Relaxed surfaces of NbZr2Te7 (I4/mmm)

Miller indices refer to the conventional cell with roughly a = 10.0 Å, c = 10.0 Å. A slab's termination, or an adsorbate's site, needn't be the most stable one. Unless it was free, the lattice is the bulk crystal's, which may come from another functional.

A (110) slab (8 Nb, 56 Te and 16 Zr atoms), relaxed in r2SCAN+rVV10 with the first 28 atoms held:
80
Lattice="8.7414 0 0 -2.9077 16.4808 0 0 0 29.2766" pbc="T T F"
Te 5.831 0.048 12.885
Te 0.926 2.759 12.885
Nb 6.727 2.85 12.885
Nb 4.931 5.39 12.885
Te 1.991 5.481 12.885
Te 5.827 8.192 12.885
Te 0.007 8.289 12.885
Te 3.843 11 12.885
Nb 0.902 11.091 12.885
Nb -0.893 13.631 12.885
Te 4.908 13.721 12.885
Te 0.002 16.433 12.885
Te 4.397 3.108 14.638
Te 7.261 5.132 14.638
Te -1.427 11.349 14.638
Te 1.436 13.373 14.638
Te 7.749 1.404 15.234
Te 3.909 6.837 15.234
Te 1.925 9.644 15.234
Te -1.915 15.077 15.234
Zr 1.969 1.391 15.296
Zr 0.948 6.849 15.296
Zr 4.885 9.632 15.296
Zr 3.865 15.089 15.296
Te 4.371 0 16.454
Te 1.458 4.12 16.454
Te -1.454 8.24 16.454
Te 4.375 12.361 16.454
Te 5.316 5.602 6.47
Te -0.508 13.842 6.47
Te 1.453 6.097 7.788
Te 4.37 14.338 7.788
Te 1.964 2.388 7.903
Te 4.881 10.628 7.903
Te 6.367 2.971 7.971
Te 0.543 11.212 7.971
Zr 7.484 5.574 8.349
Zr 1.66 13.814 8.349
Zr 3.837 4.393 8.552
Zr -1.988 12.633 8.552
Te 7.278 8.184 9.224
Te 1.453 16.425 9.224
Te 7.673 1.505 10.345
Te 1.848 9.745 10.345
Te 3.975 6.698 10.376
Te -1.849 14.938 10.376
Zr 1.977 1.324 10.475
Zr 0.975 6.924 10.544
Zr 4.894 9.564 10.475
Zr 3.892 15.164 10.544
Te 4.333 3.14 11.148
Te -1.491 11.381 11.148
Te 7.356 5.114 11.171
Te 1.531 13.354 11.171
Te 6.799 2.75 17.637
Te 4.858 5.494 17.63
Te 0.974 10.991 17.637
Te -0.966 13.734 17.63
Zr 3.879 2.741 17.692
Zr -0.961 5.503 17.691
Zr 6.796 10.981 17.692
Zr 1.956 13.743 17.691
Te 1.483 1.046 18.231
Te 1.434 7.193 18.23
Te 4.4 9.286 18.231
Te 4.351 15.434 18.23
Nb 7.891 1.207 19.779
Nb 3.771 7.031 19.778
Nb 2.066 9.447 19.779
Nb -2.054 15.271 19.778
Te 5.037 1.362 20.172
Te -0.037 3.954 20.172
Te 2.955 4.285 20.173
Te 6.625 6.874 20.175
Te -0.788 9.602 20.172
Te 2.88 12.195 20.172
Te 5.872 12.525 20.173
Te 0.801 15.115 20.175
Te 2.916 8.236 22.031
Te 5.833 16.477 22.031

A (110) slab (4 Nb, 28 Te and 8 Zr atoms), relaxed in r2SCAN+rVV10 with the first 14 atoms held:
40
Lattice="8.7414 0 0 -2.9169 8.2404 0 0 0 28.6812" pbc="T T F"
Nb 0.898 1.27 12.29
Te 3.838 1.361 12.29
Te 0.002 4.072 12.29
Te 5.822 4.168 12.29
Te 1.987 6.88 12.29
Nb 4.927 6.97 12.29
Te 7.31 1.012 14.043
Te -1.485 7.228 14.043
Te 1.92 2.716 14.638
Te 3.905 5.524 14.638
Zr 4.881 2.729 14.7
Zr 0.944 5.512 14.7
Te 4.371 0 15.859
Te -1.458 4.12 15.859
Te 1.042 1.474 7.042
Te 4.783 6.766 7.042
Zr 7.068 1.183 7.851
Zr -1.243 7.057 7.851
Te 4.371 0 8.36
Te -1.458 4.12 8.36
Te 1.937 2.74 9.829
Te 3.888 5.5 9.829
Zr 4.898 2.717 9.929
Zr 0.927 5.524 9.929
Te 7.302 1.017 10.605
Te -1.477 7.223 10.605
Te 0.976 1.381 17.055
Zr 6.781 1.386 17.089
Zr -0.956 6.855 17.089
Te 4.849 6.86 17.055
Te 4.37 3.09 17.612
Te 1.455 5.151 17.612
Nb 2.033 2.876 19.231
Nb 3.792 5.365 19.231
Te 2.84 0.124 19.568
Te -0.831 2.719 19.568
Te 6.655 5.522 19.568
Te 2.984 8.116 19.568
Te 4.024 3.334 21.219
Te 1.8 4.906 21.219

A (211) slab (6 Nb, 42 Te and 12 Zr atoms), relaxed in r2SCAN+rVV10:
60
Lattice="8.7414 0 0 -0.0046 14.2738 0 0 0 27.3149" pbc="T T F"
Te 0.859 7.072 7.344
Te 7.696 3.756 7.569
Te 1.225 12.196 8.346
Te 1.528 1.899 8.598
Te 3.857 4.942 8.585
Te 3.944 9.305 8.585
Te 6.636 0.064 8.786
Zr 3.689 0.046 8.934
Zr 1.086 9.366 9.007
Nb 1.007 4.724 9.101
Te 4.893 2.574 9.966
Te 4.736 11.73 10.049
Nb 7.888 2.535 10.142
Zr 7.721 11.934 10.228
Zr 4.861 7.118 10.298
Te 1.957 7.05 10.427
Te 7.294 8.968 10.402
Te 7.306 5.404 10.576
Te 8.695 0.08 11.527
Te 2.888 14.218 11.607
Te 1.427 3.585 11.653
Te 1.46 10.68 11.678
Te 4.369 5.362 12.654
Te 4.353 8.948 12.668
Zr 3.867 2.419 12.89
Te 6.814 2.398 12.854
Te 6.727 11.902 12.938
Zr 6.765 7.139 12.977
Nb 3.801 11.786 12.968
Te 0.992 7.185 13.077
Te 4.832 14.231 14.238
Zr 7.806 0.002 14.338
Nb 2.023 9.629 14.347
Zr 1.962 4.722 14.425
Te 7.839 9.513 14.377
Te 7.756 4.743 14.46
Te 1.471 12.467 14.646
Te 1.46 1.78 14.661
Te 4.364 10.735 15.637
Te 4.402 3.557 15.662
Te 2.937 7.198 15.708
Te 5.875 7.061 15.788
Te 7.265 1.738 16.739
Te 3.872 0.091 16.887
Te 7.272 12.447 16.913
Zr 0.968 0.024 17.017
Zr 6.845 9.481 17.087
Nb 6.683 4.606 17.173
Te 0.936 4.567 17.349
Te 1.088 9.685 17.266
Nb 4.822 2.417 18.214
Zr 4.738 12.049 18.308
Zr 2.141 7.096 18.381
Te 7.934 7.077 18.529
Te 1.972 2.199 18.73
Te 4.301 5.243 18.717
Te 1.88 12.111 18.73
Te 4.6 9.219 18.969
Te 6.874 3.385 19.746
Te 4.97 0.07 19.971

A (101) slab (4 Nb, 28 Te and 8 Zr atoms), relaxed in r2SCAN+rVV10 with the first 15 atoms held:
40
Lattice="8.7414 0 0 2.9123 8.242 0 0 0 29.2425" pbc="T T F"
Zr 7.798 1.339 12.821
Te 8.739 4.147 12.78
Zr 3.861 6.906 12.821
Te 6.821 6.859 12.78
Te 4.837 1.387 12.863
Te 2.919 4.099 12.863
Te 1.485 1.05 14.637
Te 10.2 7.214 14.606
Te 6.755 2.743 15.211
Te 4.837 5.455 15.211
Zr 7.798 5.515 15.232
Nb 3.815 2.698 15.29
Te 4.349 0.039 16.39
Te 1.485 4.087 16.39
Nb 2.019 1.428 17.49
Te 7.772 5.497 7.461
Te 7.698 1.341 7.711
Te 3.829 6.811 7.711
Nb 9.82 6.945 8.403
Zr 1.73 1.224 8.461
Te 4.393 0.225 9.105
Te 1.675 4.067 9.105
Te 6.878 2.846 10.27
Te 4.975 5.537 10.27
Nb 7.919 5.601 10.333
Zr 3.951 2.794 10.494
Te 10.18 7.2 11.078
Te 1.482 1.048 11.174
Te 7.86 1.36 17.506
Te 3.901 6.957 17.506
Zr 9.719 6.874 17.636
Te 4.329 3.062 18.15
Te 7.309 5.169 18.167
Zr 6.786 2.746 19.797
Zr 4.85 5.484 19.797
Te 2.856 0.015 20.012
Te 0.966 2.688 20.012
Te 5.832 0.036 20.151
Te 1.977 5.487 20.151
Te 5.916 4.184 22.001

A (112) slab (6 Nb, 42 Te and 12 Zr atoms), relaxed in r2SCAN+rVV10:
60
Lattice="8.7414 0 0 0 14.2766 0 0 0 27.4569" pbc="T T F"
Te 5.369 14.262 7.124
Te 2.673 7.073 7.208
Te 5.928 4.07 7.617
Te 5.467 9.961 7.777
Te 7.34 7.122 8.335
Te 1.848 1.875 8.639
Te 1.853 12.455 8.635
Zr 4.784 1.998 8.972
Zr 4.78 12.3 8.993
Nb 1.129 7.139 9.169
Te 1.009 4.527 10.097
Te 1.016 9.755 10.066
Zr 6.859 4.694 10.22
Zr 6.861 9.565 10.218
Nb 0.954 0.009 10.581
Te 7.328 1.679 10.611
Te 7.328 12.586 10.6
Te 3.757 0.012 10.716
Te 2.834 7.134 11.488
Te 4.389 3.555 11.583
Te 5.996 7.137 11.609
Te 4.383 10.741 11.628
Te 1.426 1.758 12.806
Te 1.428 12.526 12.798
Zr 1.966 4.704 12.968
Zr 1.959 9.567 12.953
Nb 7.817 14.275 13.014
Te 7.755 4.743 13.057
Te 7.748 9.532 13.054
Te 4.935 0.001 13.232
Te 0.903 7.137 14.225
Te 6.824 2.395 14.399
Nb 6.763 7.14 14.443
Te 6.832 11.883 14.403
Zr 3.872 2.434 14.489
Zr 3.879 11.848 14.504
Te 4.412 5.38 14.651
Te 4.41 8.889 14.659
Te 8.584 0.001 15.848
Te 1.455 10.674 15.829
Te 1.45 3.584 15.874
Te 3.004 0.004 15.969
Te 2.082 7.126 16.741
Te 7.251 5.46 16.845
Nb 4.884 7.13 16.876
Te 7.252 8.829 16.856
Zr 7.72 2.444 17.237
Zr 7.718 11.85 17.239
Te 4.829 2.611 17.36
Te 4.823 11.66 17.391
Nb 4.709 -0.001 18.288
Zr 1.054 5.141 18.484
Zr 1.058 9.115 18.464
Te 3.991 5.263 18.818
Te 3.986 8.96 18.822
Te 7.239 0.016 19.122
Te 0.371 11.454 19.68
Te 8.652 3.068 19.84
Te 3.166 0.066 20.249
Te 0.469 7.153 20.333
